Relaxed structures: Fd-3m NdMg2(100) on C2/m Ni3Sn4(001)

2 cells of NdMg2(100) on 3 of Ni3Sn4(001), with [010] along [1-30]; the film is strained by −0.8% and −0.9% in the plane and +0.7% along its normal. The learned potential PET-MAD placed the film on the substrate, for up to three pairs of terminations. DFT then relaxed up to 6 Å on each side of the interface, with the rest of the substrate held and the rest of the film rigid, and the same atoms of each slab alone.

The interface (24 Mg, 12 Nd, 27 Ni and 36 Sn atoms), relaxed in r2SCAN+rVV10:
99
Lattice="-6.0609 -6.0676 0 6.0609 -6.0676 0 0 0 40.32" pbc="T T F"
Sn -2.021 -9.985 6.937
Sn 2.02 -9.985 6.937
Sn 0 -3.917 6.937
Ni 0 -11.572 7.025
Ni -2.02 -5.504 7.025
Ni 2.02 -5.504 7.025
Sn -4.042 -7.096 7.397
Sn -0.002 -7.096 7.397
Sn 4.039 -7.096 7.397
Ni -0.001 -9.399 8.446
Ni -2.022 -3.331 8.446
Ni 2.019 -3.331 8.446
Sn 0 -11.771 9.472
Sn -2.02 -5.703 9.472
Sn 2.021 -5.703 9.472
Sn -2.021 -8.942 9.995
Sn 2.019 -8.942 9.995
Sn -0.001 -2.874 9.995
Ni -4.04 -7.268 10.162
Ni 0 -7.268 10.162
Ni 4.041 -7.268 10.162
Ni -2.02 -6.859 11.795
Ni 2.02 -6.859 11.795
Ni 0 -0.791 11.795
Sn -4.041 -5.152 11.91
Sn 0 -5.152 11.91
Sn 4.041 -5.152 11.91
Sn 0 -8.427 12.542
Sn -2.02 -2.36 12.542
Sn 2.02 -2.36 12.542
Ni 0 -10.773 13.483
Ni -2.02 -4.705 13.483
Ni 2.02 -4.705 13.483
Sn -2.02 -7.05 14.425
Sn 2.02 -7.05 14.425
Sn 0 -0.982 14.425
Sn -4.041 -4.257 15.056
Sn 0 -4.258 15.056
Sn 4.041 -4.257 15.056
Ni 0 -8.619 15.172
Ni -2.02 -2.551 15.172
Ni 2.02 -2.551 15.172
Ni -2.041 -8.178 16.769
Ni 2.02 -8.204 16.838
Ni 0.021 -2.111 16.769
Sn -0.044 -6.502 16.943
Sn 4.085 -6.502 16.943
Sn -4.041 -6.461 17.019
Sn 2.021 -3.731 17.507
Sn 0.026 -9.745 17.555
Sn -2.046 -3.677 17.555
Ni 2.021 -6.123 18.381
Ni 0.011 -12.071 18.604
Ni -2.031 -6.003 18.604
Sn -2.052 -8.43 19.341
Sn 0.032 -2.363 19.341
Sn 2.02 -8.42 19.634
Sn 0.158 -5.548 19.966
Sn 3.884 -5.549 19.966
Ni -0.11 -9.954 20.108
Ni -1.91 -3.886 20.108
Ni 2.021 -3.815 20.12
Sn -4.04 -5.449 20.248
Nd -1.704 -6.805 21.895
Nd -0.315 -0.737 21.895
Mg 0.479 -3.838 22.37
Mg 3.566 -3.838 22.37
Nd 2.021 -6.731 22.451
Mg 0.543 -9.747 22.589
Mg -2.56 -3.679 22.589
Nd -4.038 -6.774 23.956
Mg -1.007 -8.348 24.801
Mg -0.952 -5.274 24.76
Mg 4.998 -5.274 24.761
Mg -1.009 -2.281 24.801
Nd 2.023 -3.862 25.709
Nd 2.022 -9.757 25.8
Mg -2.522 -6.804 26.937
Mg 0.508 -6.805 26.936
Mg 3.538 -6.804 26.937
Mg 0.508 -0.738 26.936
Nd -1.007 -9.838 28.027
Nd -1.007 -3.77 28.027
Mg 2.023 -8.318 29.139
Mg -4.037 -5.291 29.14
Mg 2.024 -5.292 29.14
Mg 2.023 -2.25 29.139
Nd -1.01 -6.805 30.32
Nd 5.051 -6.805 30.32
Mg 0.519 -9.84 31.321
Mg -2.539 -3.773 31.319
Mg 0.519 -3.772 31.321
Mg 3.522 -3.773 31.319
Nd -4.034 -6.807 32.394
Nd 2.027 -6.807 32.394
Mg -1.008 -8.318 33.421
Mg -1.006 -5.29 33.42
Mg 5.055 -5.29 33.42
Mg -1.008 -2.251 33.421

The strained slab of Fd-3m NdMg2(100) alone (24 Mg and 12 Nd atoms), relaxed in r2SCAN+rVV10:
36
Lattice="-6.0609 -6.0676 0 6.0609 -6.0676 0 0 0 25.6" pbc="T T F"
Nd -1.031 -6.728 7.077
Nd 5.08 -6.728 7.076
Mg 0.552 -9.76 7.748
Mg -2.563 -3.693 7.748
Mg 0.55 -3.695 7.748
Mg 3.498 -3.695 7.748
Nd 2.025 -6.727 8.806
Nd -4.036 -6.727 8.865
Mg -1.011 -8.246 9.992
Mg -1.011 -5.209 9.993
Mg 5.059 -5.209 9.993
Mg -1.002 -2.179 9.993
Nd 2.024 -9.752 11.2
Nd 2.024 -3.704 11.201
Mg 0.509 -6.729 12.149
Mg 0.509 -0.661 12.149
Mg -2.521 -6.727 12.15
Mg 3.54 -6.727 12.15
Nd -1.006 -9.761 13.241
Nd -1.006 -3.694 13.241
Mg 2.025 -8.241 14.352
Mg -4.036 -5.215 14.353
Mg 2.025 -5.215 14.353
Mg 2.025 -2.174 14.352
Nd -1.009 -6.728 15.533
Nd 5.052 -6.728 15.533
Mg 0.52 -9.764 16.534
Mg -2.538 -3.696 16.532
Mg 0.52 -3.696 16.534
Mg 3.523 -3.696 16.532
Nd -4.033 -6.731 17.607
Nd 2.028 -6.731 17.607
Mg -1.006 -8.242 18.634
Mg -1.005 -5.214 18.633
Mg 5.056 -5.214 18.633
Mg -1.006 -2.174 18.634

The interface (24 Mg, 12 Nd, 27 Ni and 36 Sn atoms), relaxed in r2SCAN+rVV10:
99
Lattice="-6.0609 -6.0676 0 6.0609 -6.0676 0 0 0 40.32" pbc="T T F"
Sn -2.021 -9.985 6.802
Sn 2.02 -9.985 6.802
Sn 0 -3.917 6.802
Ni 0 -11.572 6.889
Ni -2.02 -5.504 6.889
Ni 2.02 -5.504 6.889
Sn -4.042 -7.096 7.261
Sn -0.002 -7.096 7.261
Sn 4.039 -7.096 7.261
Ni -0.001 -9.399 8.31
Ni -2.022 -3.331 8.31
Ni 2.019 -3.331 8.31
Sn 0 -11.771 9.336
Sn -2.02 -5.703 9.336
Sn 2.021 -5.703 9.336
Sn -2.021 -8.942 9.859
Sn 2.019 -8.942 9.859
Sn -0.001 -2.874 9.859
Ni -4.04 -7.268 10.026
Ni 0 -7.268 10.026
Ni 4.041 -7.268 10.026
Ni -2.02 -6.859 11.659
Ni 2.02 -6.859 11.659
Ni 0 -0.791 11.659
Sn -4.041 -5.152 11.775
Sn 0 -5.152 11.775
Sn 4.041 -5.152 11.775
Sn 0 -8.427 12.406
Sn -2.02 -2.36 12.406
Sn 2.02 -2.36 12.406
Ni 0 -10.773 13.348
Ni -2.02 -4.705 13.348
Ni 2.02 -4.705 13.348
Sn -2.02 -7.05 14.289
Sn 2.02 -7.05 14.289
Sn 0 -0.982 14.289
Sn -4.041 -4.257 14.921
Sn 0 -4.258 14.921
Sn 4.041 -4.257 14.921
Ni 0 -8.619 15.036
Ni -2.02 -2.551 15.036
Ni 2.02 -2.551 15.036
Ni -2.013 -8.2 16.67
Ni 2.014 -8.199 16.67
Ni 0 -2.17 16.663
Sn -4.006 -6.539 16.837
Sn 4.008 -6.539 16.837
Sn 0 -6.524 16.889
Sn 0.001 -9.836 17.324
Sn -2.037 -3.769 17.361
Sn 2.038 -3.769 17.36
Ni 0.002 -0.085 18.252
Ni -1.989 -6.107 18.422
Ni 1.991 -6.107 18.42
Sn -2.02 -8.425 19.316
Sn 2.022 -8.424 19.315
Sn 0.002 -2.467 19.286
Ni 0.003 -10.078 19.796
Ni -2.164 -4.114 19.864
Ni 2.166 -4.115 19.862
Sn -4.222 -5.812 19.977
Sn 4.226 -5.81 19.976
Sn 0.001 -5.544 20.262
Mg -1.65 -2.506 21.733
Mg 1.662 -2.506 21.731
Mg -1.543 -9.431 21.861
Mg 1.557 -9.432 21.86
Nd -2.409 -5.953 22.463
Nd 2.415 -5.952 22.46
Mg 0.006 -7.622 24.003
Mg 0.006 -4.291 23.985
Mg 0.008 -1.369 23.951
Mg 0.009 -10.555 24.066
Nd -3.01 -8.979 25.02
Nd 3.024 -8.976 25.019
Mg -4.503 -5.98 26.125
Mg 4.523 -5.98 26.127
Mg -1.49 -5.949 26.091
Mg 1.508 -5.949 26.09
Nd 0.009 -8.993 27.261
Nd 0.009 -2.925 27.261
Mg -3.022 -7.476 28.347
Mg 3.039 -7.476 28.347
Mg -3.022 -4.442 28.351
Mg 3.039 -4.442 28.351
Nd 0.01 -12.025 29.431
Nd 0.01 -5.958 29.431
Mg -1.512 -8.99 30.538
Mg 1.525 -8.99 30.545
Mg -1.512 -2.923 30.538
Mg 1.525 -2.922 30.545
Nd -3.026 -5.956 31.678
Nd 3.035 -5.956 31.678
Mg 0.001 -10.524 32.765
Mg 0.001 -7.456 32.767
Mg 0.001 -4.456 32.765
Mg 0.001 -1.388 32.767
Nd -3.026 -8.99 33.551
Nd 3.034 -8.99 33.551

The strained slab of Fd-3m NdMg2(100) alone (24 Mg and 12 Nd atoms), relaxed in r2SCAN+rVV10:
36
Lattice="-6.0609 -6.0676 0 6.0609 -6.0676 0 0 0 25.6" pbc="T T F"
Mg -1.538 -9.066 6.985
Mg 1.565 -9.066 6.984
Mg -1.538 -2.999 6.985
Mg 1.565 -2.999 6.984
Nd -3.017 -6.034 8.065
Nd 3.044 -6.034 8.065
Mg 0.014 -10.611 9.055
Mg 0.015 -7.521 9.056
Mg 0.014 -4.543 9.055
Mg 0.015 -1.453 9.056
Nd -3.016 -9.063 10.023
Nd 3.045 -9.063 10.023
Mg -4.522 -6.031 11.243
Mg -1.507 -6.031 11.243
Mg 1.539 -6.031 11.243
Mg 4.553 -6.031 11.243
Nd 0.017 -9.066 12.354
Nd 0.017 -2.998 12.354
Mg -3.013 -7.548 13.44
Mg 3.047 -7.548 13.44
Mg -3.014 -4.515 13.444
Mg 3.047 -4.515 13.444
Nd 0.018 -12.098 14.524
Nd 0.018 -6.031 14.524
Mg -1.504 -9.063 15.631
Mg 1.533 -9.063 15.637
Mg -1.504 -2.996 15.631
Mg 1.533 -2.995 15.637
Nd -3.018 -6.029 16.771
Nd 3.043 -6.029 16.771
Mg 0.009 -10.597 17.858
Mg 0.009 -7.529 17.86
Mg 0.009 -4.529 17.858
Mg 0.009 -1.461 17.86
Nd -3.018 -9.063 18.644
Nd 3.043 -9.063 18.644

The interface (24 Mg, 12 Nd, 27 Ni and 36 Sn atoms), relaxed in r2SCAN+rVV10:
99
Lattice="-6.0609 -6.0676 0 6.0609 -6.0676 0 0 0 40.32" pbc="T T F"
Sn -2.021 -9.985 6.637
Sn 2.02 -9.985 6.637
Sn 0 -3.917 6.637
Ni 0 -11.572 6.725
Ni -2.02 -5.504 6.725
Ni 2.02 -5.504 6.725
Sn -4.042 -7.096 7.097
Sn -0.002 -7.096 7.097
Sn 4.039 -7.096 7.097
Ni -0.001 -9.399 8.146
Ni -2.022 -3.331 8.146
Ni 2.019 -3.331 8.146
Sn 0 -11.771 9.172
Sn -2.02 -5.703 9.172
Sn 2.021 -5.703 9.172
Sn -2.021 -8.942 9.695
Sn 2.019 -8.942 9.695
Sn -0.001 -2.874 9.695
Ni -4.04 -7.268 9.862
Ni 0 -7.268 9.862
Ni 4.041 -7.268 9.862
Ni -2.02 -6.859 11.495
Ni 2.02 -6.859 11.495
Ni 0 -0.791 11.495
Sn -4.041 -5.152 11.61
Sn 0 -5.152 11.61
Sn 4.041 -5.152 11.61
Sn 0 -8.427 12.242
Sn -2.02 -2.36 12.242
Sn 2.02 -2.36 12.242
Ni 0 -10.773 13.183
Ni -2.02 -4.705 13.183
Ni 2.02 -4.705 13.183
Sn -2.02 -7.05 14.125
Sn 2.02 -7.05 14.125
Sn 0 -0.982 14.125
Sn -4.041 -4.257 14.756
Sn 0 -4.258 14.756
Sn 4.041 -4.257 14.756
Ni 0 -8.619 14.872
Ni -2.02 -2.551 14.872
Ni 2.02 -2.551 14.872
Ni -2.016 -8.224 16.514
Ni 2.02 -8.161 16.526
Ni -0.005 -2.157 16.514
Sn -4.041 -6.559 16.637
Sn 0.008 -6.517 16.701
Sn 4.033 -6.517 16.702
Sn 0.034 -9.81 17.169
Sn 2.02 -3.794 17.224
Sn -2.055 -3.743 17.169
Ni -6.018 -6.108 18.16
Ni -2.063 -6.108 18.16
Ni 2.02 -6.104 18.301
Sn -2.062 -8.48 19.11
Sn 0.041 -2.412 19.11
Sn 2.02 -8.492 19.224
Ni 0.007 -10.012 19.663
Ni -2.028 -3.944 19.662
Ni 2.02 -4.064 19.781
Sn -0.232 -5.604 19.904
Sn 4.272 -5.604 19.905
Sn -4.04 -5.479 19.86
Mg 2.02 -6.446 21.125
Mg 2.019 -2.034 21.3
Nd -0.447 -8.31 21.788
Nd -1.577 -2.243 21.788
Mg 0.528 -11.437 22.569
Mg -2.55 -5.37 22.573
Mg 0.514 -4.769 22.859
Mg 3.525 -4.769 22.86
Nd 2.022 -7.918 24.278
Nd -4.04 -8.083 24.378
Mg -1.004 -6.551 25.015
Mg 5.046 -6.55 25.015
Mg -0.94 -9.61 25.055
Mg -1.079 -3.542 25.055
Nd -4.04 -5.044 26.023
Nd 2.021 -5.027 26.124
Mg -2.524 -8.093 27.284
Mg 0.506 -8.091 27.282
Mg 3.537 -8.093 27.284
Mg 0.506 -2.024 27.282
Nd -1.01 -11.12 28.348
Nd -1.01 -5.053 28.348
Mg 2.022 -9.611 29.491
Mg -4.039 -6.577 29.47
Mg 2.022 -6.577 29.47
Mg 2.022 -3.544 29.491
Nd -1.011 -8.061 30.613
Nd -1.011 -1.994 30.613
Mg 0.498 -11.13 31.698
Mg -2.521 -5.069 31.692
Mg 0.498 -5.062 31.698
Mg 3.54 -5.069 31.692
Nd 2.03 -8.127 32.634
Nd 2.03 -2.06 32.634
Mg -1.003 -6.874 33.653
Mg 5.058 -6.874 33.653

The strained slab of Fd-3m NdMg2(100) alone (24 Mg and 12 Nd atoms), relaxed in r2SCAN+rVV10:
36
Lattice="-6.0609 -6.0676 0 6.0609 -6.0676 0 0 0 25.92" pbc="T T F"
Mg 2.02 -6.955 6.63
Mg 2.02 -3.453 6.622
Nd -1.011 -8.233 7.724
Nd -1.01 -2.165 7.724
Mg 0.541 -11.269 8.521
Mg -2.561 -5.202 8.521
Mg 0.477 -5.197 8.589
Mg 3.563 -5.197 8.589
Nd 2.021 -8.249 9.644
Nd 2.021 -2.162 9.641
Mg -0.985 -9.755 10.787
Mg -1.033 -6.713 10.78
Mg 5.074 -6.713 10.78
Mg -1.034 -3.687 10.787
Nd -4.041 -5.182 11.984
Nd 2.02 -5.181 11.951
Mg -2.524 -8.239 12.967
Mg 0.507 -8.238 12.966
Mg 3.537 -8.239 12.967
Mg 0.507 -2.17 12.966
Nd -1.01 -5.199 14.032
Nd 5.051 -5.199 14.032
Mg 2.023 -9.758 15.175
Mg -4.038 -6.723 15.153
Mg 2.022 -6.723 15.153
Mg 2.023 -3.69 15.175
Nd -1.01 -8.208 16.296
Nd -1.01 -2.14 16.296
Mg 0.498 -11.276 17.381
Mg -2.521 -5.216 17.375
Mg 0.498 -5.209 17.381
Mg 3.54 -5.216 17.375
Nd 2.031 -8.274 18.317
Nd 2.031 -2.206 18.317
Mg -1.002 -7.021 19.337
Mg 5.059 -7.021 19.337
